Relaxed point defects in GeBe2Te4 (I-4)

Each is one defect in a periodic cell, named by the atoms that it adds and removes. Nearby atoms may have rearranged, and its site needn't be the most stable one. Unless it was free, the lattice is the bulk crystal's, which may come from another functional.

One Ge vacancy (Be16Ge7Te32), relaxed in r2SCAN+rVV10:
55
Lattice="-11.3914 0 0 5.6957 5.6957 11.4205 0 22.7828 22.8411" pbc="T T T"
Te -9.696 1.209 1.239
Te -4.166 1.457 1.558
Be -11.353 2.644 2.676
Be -5.727 2.832 2.839
Be -0.039 5.617 5.645
Ge -2.831 2.824 5.662
Be -5.686 5.685 5.733
Te -10.12 7.051 7.146
Te -7.05 4.339 7.28
Te -1.386 4.282 7.271
Te -4.389 7.089 7.305
Be -8.593 5.778 8.573
Be -2.871 5.726 8.674
Te -1.315 7.239 9.811
Te -7.246 7.151 9.973
Be -2.777 8.516 11.331
Be -8.564 8.55 11.377
Ge -5.666 11.383 11.426
Te -1.552 9.933 12.927
Te -9.826 12.805 12.924
Te -7.162 9.876 12.951
Te -4.197 12.86 12.995
Be -11.297 14.185 14.287
Te -4.312 9.923 15.503
Te 1.374 10.048 15.57
Te -7.147 12.679 15.572
Te -1.366 12.693 15.576
Ge -2.859 14.216 17.096
Be -5.676 17.065 17.125
Be 0.007 17.062 17.133
Ge 2.866 14.208 17.171
Te -1.335 15.633 18.691
Te -7.026 15.711 18.708
Te -10.083 18.521 18.655
Te -4.355 18.475 18.678
Be -8.575 17.13 19.994
Be -2.808 17.11 19.997
Te -4.248 15.617 21.295
Te 1.442 15.558 21.269
Te -1.375 18.64 21.295
Te -7.245 18.707 21.326
Te -9.997 21.874 21.941
Ge -5.744 17.139 22.814
Be -2.806 19.975 22.854
Be 2.789 20.066 22.934
Ge -5.661 22.771 22.857
Te -1.5 21.37 24.292
Te -7.123 21.313 24.47
Be -0.112 19.949 25.658
Te -4.252 21.427 27.023
Te 1.368 21.425 26.977
Te -1.392 24.025 26.956
Te -7.113 24.069 26.998
Ge -8.521 25.617 28.555
Te 1.438 26.944 32.709
